Relaxed structures from a DFT study of a Si dangling bond (backed by three C) near the interface of SiO2 on 4H-SiC(1-100)

They can include metastable forms and reference structures, such as a clean host or a free molecule. Learned potentials proposed many of the starting structures, and made any amorphous part.

A reaction's end (C80H5O69Si112, net moment 1 μB), relaxed in r2SCAN under constraints:
266
Lattice="12.3112 0 0 0 10.0772 0 -0.1149 0.7693 25.09" pbc="T T T"
Si 7.628 5.172 0.188
Si 4.532 5.283 0.172
C 7.765 7.077 0.207
C 1.493 7.188 0.239
C 4.609 7.197 0.155
H 3.039 10.036 0.175
Si 1.482 5.298 0.314
Si 10.75 5.161 0.365
C 10.745 7.05 0.381
Si 6.1 2.698 1.139
Si 3.031 2.789 1.124
C 9.155 4.549 1.135
C 6.079 4.582 1.053
Si 3.059 7.769 1.13
Si 6.166 7.778 1.055
Si 9.189 2.704 1.229
Si 12.3 2.657 1.163
C 12.304 4.543 1.177
C 3.038 4.682 1.185
Si 9.216 7.768 1.202
Si 12.287 7.768 1.188
C 3.047 9.637 1.199
C 12.239 9.645 1.196
C 6.171 9.662 1.161
C 9.196 9.662 1.181
Si 1.503 0.202 2.044
Si 4.596 0.21 2.023
C 1.533 2.095 2.035
C 4.555 2.108 2.007
Si 7.668 0.197 2.091
Si 10.727 0.193 2.098
C 7.637 2.094 2.07
C 10.747 2.088 2.075
Si 6.113 5.224 2.877
Si 9.183 5.22 2.921
Si 3.049 5.257 2.949
C 3.057 7.145 2.92
C 6.152 7.123 2.855
C 12.29 7.109 2.947
Si 12.287 5.208 2.952
C 9.21 7.116 2.952
Si 1.517 2.714 3.82
Si 4.574 2.716 3.8
Si 7.654 2.713 3.831
Si 10.745 2.71 3.837
C 1.515 4.603 3.844
C 4.588 4.607 3.807
C 7.646 4.601 3.805
C 10.73 4.598 3.82
Si 7.666 7.743 3.814
Si 10.751 7.739 3.84
Si 1.517 7.754 3.827
Si 4.606 7.759 3.785
C 1.503 9.642 3.824
C 4.598 9.648 3.806
C 7.671 9.631 3.848
C 10.739 9.628 3.856
Si 3.05 0.191 4.701
Si 6.126 0.193 4.71
Si 9.206 0.189 4.736
Si 12.283 0.191 4.725
C 3.047 2.087 4.703
C 6.114 2.087 4.694
C 9.202 2.086 4.72
C 12.284 2.089 4.714
Si 1.507 5.233 5.619
Si 4.59 5.233 5.586
Si 7.66 5.232 5.589
Si 10.738 5.232 5.6
C 1.513 7.127 5.611
C 4.599 7.13 5.574
C 7.668 7.125 5.592
C 10.747 7.122 5.613
Si 3.043 2.711 6.475
Si 6.124 2.71 6.463
Si 9.209 2.712 6.495
Si 12.277 2.713 6.488
C 3.053 4.602 6.498
C 6.121 4.598 6.469
C 9.204 4.601 6.486
C 12.269 4.603 6.501
Si -0.03 7.749 6.506
Si 3.06 7.748 6.485
Si 9.208 7.75 6.494
Si 6.134 7.751 6.476
C -0.03 9.637 6.501
C 3.048 9.637 6.482
C 6.131 9.638 6.484
C 9.213 9.638 6.507
C 4.588 2.084 7.333
C 1.497 2.086 7.363
C 7.664 2.086 7.358
C 10.75 2.094 7.401
Si 1.507 10.268 7.379
Si 4.589 10.265 7.359
Si 7.671 10.269 7.376
Si 10.751 10.272 7.4
Si 6.122 5.23 8.238
C 6.144 7.122 8.247
Si 3.054 5.228 8.286
Si 9.208 5.234 8.268
Si 12.262 5.232 8.286
C -0.038 7.125 8.292
C 3.062 7.123 8.273
C 9.211 7.127 8.272
Si 1.487 2.703 9.134
Si 4.593 2.71 9.086
Si 7.663 2.713 9.128
C 7.655 4.6 9.103
Si 4.622 7.737 9.147
C 4.596 9.621 9.127
C 7.679 9.639 9.149
Si 10.751 2.719 9.192
C 1.489 4.593 9.155
C 4.608 4.599 9.172
C 10.727 4.611 9.216
Si 1.514 7.748 9.158
Si 7.675 7.753 9.156
Si 10.731 7.754 9.188
C 1.501 9.635 9.16
C 10.756 9.643 9.18
C 3.052 2.052 9.92
C 6.109 2.075 9.966
C 9.196 2.085 10.028
Si 3.06 10.232 10.014
Si 6.128 10.268 10.001
C -0.016 2.103 10.115
Si -0.023 10.276 10.089
Si 9.216 10.278 10.052
Si 1.484 5.24 10.924
Si 7.647 5.239 10.851
C 1.519 7.131 10.937
C 4.664 7.118 10.935
C 7.68 7.138 10.942
Si 4.647 5.224 10.987
Si 10.718 5.263 11.025
C 10.712 7.155 10.999
Si 3.035 2.703 11.619
Si 6.067 2.68 11.72
Si 9.209 2.69 11.802
C 3.033 4.591 11.751
C 9.121 4.566 11.782
Si 3.11 7.701 11.782
Si -0.029 7.769 11.815
Si 6.173 7.805 11.837
C 3.073 9.572 11.8
C 6.137 9.679 11.769
C 9.22 9.697 11.842
Si -0.016 2.759 11.935
C 6.206 4.553 11.864
C -0.046 4.654 11.935
Si 9.175 7.821 11.881
C -0.02 9.631 11.886
C 4.515 2.093 12.597
C 7.603 2.119 12.638
C 1.611 2.052 12.656
C 10.734 2.09 12.725
Si 1.567 10.225 12.695
Si 4.591 10.279 12.66
Si 7.648 10.331 12.681
Si 10.76 10.293 12.795
O 8.697 4.947 13.155
O 3.281 6.929 13.237
O 12.242 7.111 13.318
Si 7.153 4.451 13.529
Si 2.989 5.337 13.459
O 6.382 7.496 13.467
O 8.974 7.564 13.514
Si 0.081 5.513 13.621
H 10.664 2.48 13.75
O 7.307 2.838 13.892
O 2.123 2.524 13.958
Si 3.767 2.776 14.132
H 4.625 9.822 14.064
O 1.562 5.249 14.202
O 1.719 9.717 14.227
O 7.609 9.721 14.196
O 4.005 4.404 14.332
Si 7.655 8.09 14.343
O 10.817 9.817 14.364
O 11.377 5.1 14.805
O 6.647 5.126 14.872
O 4.206 2.074 15.494
O 2.793 7.74 15.743
Si 1.756 8.995 15.669
O 7.652 7.809 15.936
Si 11.188 9.404 15.892
O 0.233 8.507 15.961
O 11.025 3.099 16.446
Si 11.333 4.688 16.369
Si 6.108 5.163 16.391
O 5.075 6.413 16.462
O 9.954 8.679 16.613
O 11.534 0.617 16.781
Si 3.986 7.529 16.835
O 2.273 10.095 16.757
Si 4.196 2.839 16.922
O 5.487 3.784 16.967
O 2.954 3.865 17.079
O 0.449 4.939 17.135
O 10.121 5.454 17.094
O 4.621 9.03 17.099
Si 8.504 8.35 17.246
O 7.418 5.273 17.282
Si 11.704 2.034 17.458
O 0.938 2.433 17.717
Si 3.581 10.151 17.728
Si 1.536 3.937 17.831
O 4.162 1.576 17.942
Si 8.799 5.535 18.024
O 7.768 9.637 17.963
O 3.249 7.104 18.22
O 8.677 7.145 18.354
O 11.024 2.128 18.913
O 8.896 4.363 19.16
O 3.182 9.593 19.199
O 1.827 4.351 19.365
Si 8.014 10.202 19.499
Si 3.331 8.012 19.563
O 9.589 9.789 19.617
O 7.883 1.784 19.782
O 4.815 7.77 20.149
Si 8.563 3.242 20.319
O 11.688 8.147 20.344
Si 11.289 2.147 20.512
O 2.084 7.601 20.477
O 7.013 9.311 20.473
Si 10.674 9.37 20.738
Si 1.212 4.338 20.86
O 0.217 3.067 20.972
O 11.551 10.708 21.029
O 9.91 2.766 21.088
O 0.388 5.73 21.057
Si 0.607 7.338 21.071
Si 6.11 8.062 21.068
O 6.934 6.669 21.237
O 7.798 4.175 21.445
O 2.435 4.143 21.941
O 9.68 8.988 21.946
Si 7.808 5.647 22.163
O 9.243 6.438 22.348
O 5.492 8.337 22.531
O 0.612 7.897 22.576
H 11.026 4.147 22.892
Si 9.378 7.902 23.071
O 2.935 8.963 23.113
Si 2.742 4.51 23.488
Si 1.404 8.792 23.644
Si 4.474 8.93 23.613
O 7.318 5.473 23.714
O 0.769 10.307 23.685
O 4.966 10.496 23.738
O 4.093 5.422 23.752
O 7.647 0.906 23.86
O 10.496 0.88 23.891
O 1.458 5.426 23.904
O 7.999 8.251 23.905
H 10.689 5.521 24.037
O 10.652 8.139 24.053
Si 11.986 1.041 24.567
Si 6.171 1.122 24.555
Si 9.071 1.214 24.602
O 2.859 3.265 24.567
O 5.958 2.732 24.748
O -0.082 2.658 24.774
O 9.08 2.836 24.817

A reaction's end (C80H5O69Si112, net moment 1 μB), relaxed in r2SCAN:
266
Lattice="12.3112 0 0 0 10.0772 0 -0.1149 0.7693 25.09" pbc="T T T"
Si 7.646 5.179 0.151
Si 4.54 5.311 0.158
C 7.819 7.072 0.173
C 4.617 7.227 0.16
H 3.055 10.076 0.177
Si 1.494 5.347 0.288
Si 10.715 5.383 0.344
C 1.519 7.235 0.254
C 10.782 7.171 0.672
C 6.091 4.61 1.024
Si 6.196 7.807 1.02
Si 6.112 2.727 1.122
Si 12.298 2.714 1.13
Si 3.042 2.831 1.125
C 9.185 4.594 1.091
C 12.266 4.612 1.072
Si 3.082 7.811 1.141
Si 9.212 2.747 1.204
C 3.044 4.723 1.173
Si 9.206 7.841 1.218
Si 0.034 7.861 1.222
C 3.062 9.681 1.203
C 6.186 9.693 1.155
C 9.195 9.717 1.203
C 12.276 9.716 1.219
Si 4.614 0.246 2.021
C 4.57 2.144 1.999
C 1.536 2.16 2.025
Si 7.673 0.249 2.095
Si 10.743 0.241 2.103
Si 1.526 0.267 2.053
C 7.651 2.144 2.057
C 10.761 2.135 2.061
C 6.172 7.159 2.834
Si 3.059 5.298 2.937
Si 6.129 5.259 2.856
Si 9.191 5.265 2.899
Si 12.286 5.263 2.91
C 3.074 7.186 2.925
C 0.015 7.16 2.973
C 9.205 7.162 2.972
Si 1.524 2.76 3.811
Si 4.588 2.755 3.793
Si 7.666 2.753 3.821
Si 10.756 2.755 3.825
C 1.514 4.646 3.816
C 4.601 4.645 3.793
C 7.659 4.638 3.789
C 10.741 4.644 3.797
Si 1.544 7.799 3.844
Si 4.626 7.796 3.777
Si 7.669 7.783 3.82
Si 10.762 7.78 3.84
C 1.522 9.689 3.829
C 4.613 9.685 3.804
C 7.677 9.673 3.85
C 10.752 9.67 3.856
Si -0.016 0.232 4.725
Si 3.067 0.231 4.703
Si 6.137 0.232 4.712
Si 9.216 0.227 4.734
C -0.018 2.13 4.706
C 3.058 2.128 4.694
C 6.127 2.125 4.689
C 9.214 2.126 4.711
Si 1.512 5.27 5.604
Si 4.601 5.268 5.576
Si 7.669 5.268 5.579
Si 10.748 5.269 5.587
C 1.529 7.164 5.619
C 4.614 7.165 5.569
C 7.673 7.16 5.595
C 10.758 7.159 5.612
Si -0.026 2.747 6.483
Si 3.053 2.745 6.469
Si 6.135 2.743 6.46
Si 9.218 2.745 6.489
C 3.06 4.636 6.484
C 6.131 4.63 6.461
C 9.214 4.635 6.476
C 12.277 4.636 6.492
Si -0.02 7.782 6.507
Si 3.075 7.781 6.488
Si 6.143 7.784 6.479
Si 9.216 7.782 6.492
C -0.02 9.671 6.5
C 3.061 9.671 6.482
C 6.141 9.672 6.484
C 9.222 9.671 6.505
C 4.598 2.115 7.328
C 1.506 2.117 7.357
C 7.674 2.117 7.356
C 10.758 2.125 7.397
Si 1.517 10.299 7.377
Si 4.601 10.297 7.36
Si 7.681 10.3 7.377
Si 10.759 10.303 7.398
Si 6.13 5.257 8.235
C 6.151 7.15 8.249
Si 3.061 5.256 8.279
Si 9.215 5.261 8.262
Si 12.268 5.259 8.281
C -0.03 7.152 8.291
C 3.072 7.151 8.275
C 9.217 7.154 8.27
Si 1.494 2.728 9.13
Si 4.601 2.735 9.084
Si 7.671 2.738 9.128
C 7.663 4.626 9.101
C 4.606 9.647 9.127
Si 10.757 2.743 9.19
C 1.496 4.619 9.15
C 4.614 4.624 9.167
C 10.733 4.635 9.212
Si 1.521 7.773 9.159
Si 4.631 7.762 9.151
Si 7.682 7.778 9.158
Si 10.737 7.778 9.188
C 1.509 9.66 9.158
C 7.688 9.664 9.15
C 10.761 9.668 9.178
C 3.06 2.076 9.917
C 6.116 2.098 9.966
C 9.203 2.108 10.03
Si 3.069 10.255 10.011
Si 6.137 10.291 10.005
C -0.009 2.123 10.111
Si -0.018 10.296 10.087
Si 9.223 10.301 10.055
Si 1.488 5.258 10.923
Si 7.652 5.259 10.853
C 1.522 7.149 10.94
C 4.672 7.138 10.938
C 7.686 7.158 10.944
Si 4.652 5.244 10.986
Si 10.721 5.281 11.024
C 10.715 7.174 10.996
Si 3.041 2.722 11.618
Si 6.072 2.698 11.723
Si 9.214 2.706 11.808
C 3.038 4.609 11.751
C 9.123 4.584 11.788
Si 3.116 7.719 11.78
Si -0.029 7.779 11.82
Si 6.182 7.823 11.846
C 3.082 9.591 11.791
C 6.144 9.697 11.774
C 9.224 9.715 11.846
Si -0.012 2.772 11.931
C 6.209 4.572 11.865
C -0.043 4.666 11.931
Si 9.181 7.838 11.883
C -0.017 9.643 11.884
C 4.518 2.11 12.601
C 7.607 2.135 12.644
C 1.614 2.067 12.65
C 10.74 2.101 12.729
Si 1.572 10.239 12.679
Si 4.595 10.297 12.659
Si 7.653 10.345 12.691
Si 10.766 10.302 12.802
O 8.694 4.967 13.161
O 3.286 6.944 13.234
O 12.221 7.106 13.32
Si 7.149 4.47 13.536
Si 2.991 5.352 13.46
O 6.397 7.51 13.476
O 8.986 7.578 13.517
Si 0.076 5.508 13.626
H 10.676 2.495 13.753
O 7.308 2.856 13.896
O 2.119 2.534 13.955
Si 3.762 2.785 14.138
H 4.624 9.835 14.062
O 1.562 5.268 14.202
O 1.727 9.709 14.2
O 7.619 9.73 14.207
O 3.998 4.414 14.34
Si 7.672 8.1 14.357
O 10.819 9.803 14.367
O 11.386 5.043 14.809
O 6.625 5.131 14.881
O 4.188 2.072 15.499
Si 1.773 8.981 15.635
O 2.826 7.742 15.724
O 0.261 8.458 15.919
Si 11.214 9.351 15.88
O 7.682 7.806 15.952
Si 11.329 4.614 16.371
Si 6.089 5.146 16.405
O 11.038 3.022 16.473
O 5.074 6.409 16.51
O 10.012 8.593 16.622
O 2.266 10.103 16.707
O 11.576 0.551 16.78
Si 4.17 2.82 16.936
Si 3.971 7.519 16.861
O 5.456 3.771 16.976
O 2.923 3.836 17.102
O 0.43 4.891 17.148
O 10.097 5.346 17.091
O 4.592 9.018 17.169
O 7.402 5.229 17.291
Si 8.569 8.264 17.275
Si 11.705 1.954 17.494
Si 3.522 10.142 17.739
O 0.92 2.397 17.796
Si 1.513 3.906 17.868
O 4.127 1.556 17.957
Si 8.789 5.433 18.038
O 7.914 9.546 18.064
O 3.176 7.088 18.214
O 8.716 7.046 18.368
O 10.996 1.949 18.941
O 8.85 4.237 19.158
O 3.011 9.579 19.176
O 1.798 4.348 19.394
Si 3.226 8.008 19.551
Si 8.014 10.05 19.631
O 7.854 1.634 19.826
O 9.509 9.591 20.037
O 4.697 7.85 20.151
Si 8.507 3.11 20.318
O 11.757 8.099 20.345
Si 11.262 2.055 20.541
O 2.076 7.512 20.535
O 6.968 9.141 20.522
Si 1.183 4.284 20.888
O 0.184 3.014 20.951
Si 10.767 9.242 20.97
O 9.869 2.675 21.086
O 0.36 5.669 21.143
Si 0.608 7.271 21.137
Si 5.99 7.946 21.085
O 11.56 10.653 21.141
O 6.529 6.413 21.193
O 7.645 4.003 21.404
O 8.937 6.428 21.818
O 2.417 4.091 21.959
Si 7.6 5.517 22.025
O 10.219 8.659 22.374
O 0.605 7.886 22.631
O 5.496 8.276 22.582
H 11.04 4.447 22.815
Si 9.446 7.408 23.014
H 10.914 3.783 23.109
O 2.945 8.985 23.102
Si 2.758 4.523 23.482
Si 4.479 8.94 23.62
O 4.116 5.432 23.739
O 7.388 5.468 23.661
Si 1.423 8.813 23.655
O 0.777 10.321 23.692
O 4.993 10.501 23.718
O 10.402 6.357 23.821
O 7.666 0.883 23.863
O 10.515 0.86 23.927
O 1.499 5.479 23.88
O 8.222 8.131 23.889
Si 6.188 1.136 24.546
Si 12.009 1.065 24.582
Si 9.082 1.217 24.611
O 2.867 3.291 24.573
O 5.98 2.748 24.733
O -0.066 2.683 24.759
O 9.091 2.844 24.802

A reaction's end (C80H5O69Si112, net moment 1 μB), relaxed in r2SCAN:
266
Lattice="12.3112 0 0 0 10.0772 0 -0.1149 0.7693 25.09" pbc="T T T"
Si 7.618 5.19 0.196
Si 4.528 5.3 0.179
C 7.766 7.094 0.214
C 1.488 7.206 0.244
C 4.606 7.214 0.161
H 3.035 10.054 0.181
Si 1.48 5.317 0.31
Si 10.728 5.204 0.392
C 10.745 7.083 0.403
Si 6.094 2.716 1.145
Si 3.026 2.808 1.129
C 6.072 4.601 1.062
C 9.138 4.562 1.143
Si 3.056 7.787 1.135
Si 6.163 7.797 1.06
Si 9.182 2.719 1.234
Si 12.294 2.672 1.161
C 12.297 4.558 1.16
C 3.032 4.701 1.188
Si 9.211 7.791 1.214
Si 12.286 7.788 1.202
C 3.043 9.655 1.205
C 6.166 9.68 1.167
C 9.19 9.683 1.19
C 12.237 9.663 1.204
Si 1.5 0.221 2.05
Si 4.592 0.228 2.029
C 1.527 2.115 2.038
C 4.55 2.127 2.012
Si 7.662 0.217 2.099
Si 10.723 0.212 2.104
C 7.631 2.112 2.077
C 10.743 2.107 2.078
Si 6.109 5.242 2.884
Si 9.179 5.24 2.927
Si 12.279 5.227 2.949
C 6.149 7.142 2.861
C 3.054 7.163 2.925
Si 3.044 5.275 2.953
C 9.206 7.135 2.961
C 12.289 7.126 2.956
Si 1.512 2.732 3.823
Si 4.569 2.735 3.806
Si 7.649 2.732 3.838
Si 10.741 2.728 3.841
C 1.509 4.621 3.846
C 4.583 4.625 3.813
C 7.641 4.62 3.814
C 10.727 4.615 3.821
Si 1.515 7.772 3.835
Si 4.603 7.777 3.79
Si 7.662 7.761 3.822
Si 10.748 7.757 3.846
C 1.5 9.66 3.83
C 4.594 9.666 3.812
C 7.666 9.649 3.855
C 10.735 9.646 3.862
Si 3.047 0.209 4.707
Si 6.122 0.212 4.717
Si 9.202 0.206 4.742
Si 12.28 0.209 4.731
C 3.042 2.105 4.708
C 6.11 2.106 4.7
C 9.199 2.104 4.725
C 12.28 2.107 4.718
Si 10.735 5.249 5.604
Si 1.503 5.25 5.623
Si 4.586 5.251 5.591
Si 7.655 5.25 5.596
C 1.511 7.145 5.617
C 4.596 7.148 5.58
C 7.665 7.143 5.599
C 10.745 7.14 5.619
Si 3.04 2.729 6.481
Si 6.121 2.728 6.469
Si 9.206 2.729 6.5
Si 12.273 2.731 6.493
C 3.049 4.62 6.503
C 6.117 4.616 6.475
C 9.202 4.619 6.491
C 12.266 4.62 6.506
Si 3.057 7.766 6.492
Si 6.131 7.769 6.483
Si 9.205 7.767 6.5
Si 12.279 7.766 6.512
C 3.045 9.655 6.488
C 6.128 9.656 6.49
C 9.21 9.655 6.513
C 12.278 9.654 6.506
C 4.585 2.101 7.338
C 1.494 2.103 7.368
C 7.661 2.103 7.363
C 10.747 2.112 7.406
Si 1.504 10.286 7.385
Si 4.586 10.283 7.365
Si 7.668 10.287 7.382
Si 10.748 10.29 7.406
Si 6.119 5.247 8.245
Si 3.051 5.246 8.291
Si 12.259 5.249 8.291
Si 9.206 5.251 8.273
C 3.06 7.14 8.28
C 6.141 7.139 8.254
C 9.208 7.144 8.278
C 12.271 7.142 8.298
Si 1.484 2.72 9.139
Si 4.59 2.727 9.092
Si 7.661 2.73 9.133
C 7.653 4.617 9.108
C 4.593 9.638 9.133
Si 10.749 2.736 9.197
C 1.487 4.611 9.161
C 4.605 4.616 9.178
C 10.725 4.628 9.221
Si 1.512 7.765 9.164
Si 4.619 7.754 9.154
Si 7.673 7.77 9.162
Si 10.729 7.771 9.195
C 1.499 9.652 9.166
C 7.677 9.656 9.155
C 10.754 9.66 9.186
C 3.049 2.069 9.926
C 6.107 2.092 9.971
C 9.193 2.101 10.033
Si 3.057 10.249 10.021
Si 6.126 10.285 10.007
C -0.018 2.12 10.121
Si -0.025 10.293 10.096
Si 9.214 10.295 10.058
Si 1.482 5.256 10.93
Si 7.645 5.256 10.856
C 1.517 7.147 10.943
C 4.662 7.134 10.941
C 7.679 7.154 10.948
Si 4.645 5.241 10.993
Si 10.717 5.279 11.03
C 10.71 7.172 11.005
Si 3.033 2.72 11.625
Si 6.065 2.697 11.725
Si 9.208 2.706 11.807
C 3.031 4.608 11.758
C 9.12 4.582 11.786
Si 3.108 7.718 11.788
Si -0.031 7.785 11.821
Si 6.172 7.822 11.844
C 3.071 9.589 11.807
C 6.136 9.695 11.775
C 9.218 9.714 11.848
Si -0.018 2.775 11.942
C 6.205 4.57 11.869
C -0.047 4.671 11.941
Si 9.174 7.837 11.887
C -0.021 9.648 11.894
C 4.514 2.109 12.601
C 7.601 2.136 12.643
C 1.61 2.069 12.664
C 10.732 2.106 12.731
Si 1.566 10.241 12.704
Si 4.59 10.296 12.665
Si 7.646 10.348 12.686
Si 10.759 10.309 12.801
O 8.697 4.963 13.159
O 3.279 6.946 13.243
O 12.241 7.127 13.325
Si 7.154 4.467 13.534
Si 2.988 5.354 13.465
O 6.38 7.513 13.474
O 8.972 7.58 13.52
Si 0.079 5.529 13.627
H 10.661 2.497 13.756
O 7.306 2.854 13.897
O 2.122 2.542 13.965
Si 3.767 2.793 14.137
H 4.624 9.839 14.07
O 1.561 5.265 14.209
O 1.721 9.735 14.237
O 7.608 9.738 14.202
O 4.006 4.421 14.336
Si 7.654 8.108 14.35
O 10.816 9.83 14.37
O 11.377 5.116 14.813
O 6.653 5.143 14.877
O 4.21 2.09 15.496
Si 1.759 9.009 15.679
O 2.795 7.753 15.752
O 7.653 7.829 15.944
Si 11.189 9.418 15.897
O 0.235 8.521 15.968
Si 11.336 4.705 16.377
Si 6.114 5.178 16.397
O 11.024 3.117 16.456
O 5.081 6.428 16.464
O 9.957 8.694 16.62
O 11.536 0.634 16.782
Si 3.994 7.544 16.838
O 2.277 10.104 16.773
Si 4.202 2.854 16.925
O 5.493 3.799 16.971
O 2.96 3.879 17.079
O 0.454 4.953 17.14
O 10.128 5.473 17.106
O 4.63 9.045 17.096
O 7.424 5.287 17.288
Si 8.506 8.368 17.254
Si 11.708 2.049 17.463
O 0.944 2.446 17.714
Si 3.593 10.163 17.734
Si 1.542 3.95 17.832
O 4.17 1.591 17.945
Si 8.803 5.552 18.033
O 7.774 9.655 17.973
O 3.266 7.119 18.229
O 8.678 7.162 18.362
O 11.035 2.137 18.921
O 8.901 4.383 19.171
O 3.214 9.605 19.211
O 1.836 4.357 19.367
Si 8.023 10.221 19.509
Si 3.359 8.024 19.573
O 9.596 9.806 19.629
O 7.89 1.804 19.79
O 4.843 7.771 20.157
Si 8.572 3.259 20.329
O 11.712 8.167 20.333
Si 11.296 2.158 20.52
O 2.109 7.617 20.489
O 7.021 9.336 20.487
Si 10.686 9.377 20.741
Si 1.22 4.35 20.861
O 0.223 3.082 20.98
O 0.403 5.748 21.047
O 11.554 10.72 21.044
O 9.919 2.779 21.094
Si 0.626 7.356 21.067
Si 6.131 8.08 21.083
O 6.984 6.703 21.259
O 7.81 4.191 21.46
O 2.442 4.157 21.944
O 9.696 8.96 21.942
Si 7.827 5.658 22.187
O 9.278 6.415 22.415
O 5.496 8.351 22.541
O 0.616 7.912 22.573
H 10.996 4.736 22.903
H 11.13 4.043 23.129
Si 9.404 7.902 23.096
O 2.934 8.978 23.119
Si 2.746 4.528 23.49
Si 1.401 8.806 23.648
Si 4.473 8.944 23.618
O 7.3 5.487 23.725
O 0.765 10.32 23.689
O 4.963 10.512 23.742
O 4.098 5.437 23.758
O 7.642 0.92 23.866
O 10.49 0.897 23.896
O 1.466 5.451 23.899
O 8.018 8.263 23.914
O 10.677 8.178 24.07
Si 11.981 1.049 24.573
Si 6.166 1.139 24.561
Si 9.065 1.229 24.608
O 2.855 3.284 24.571
O -0.084 2.666 24.777
O 5.954 2.749 24.755
O 9.074 2.852 24.821
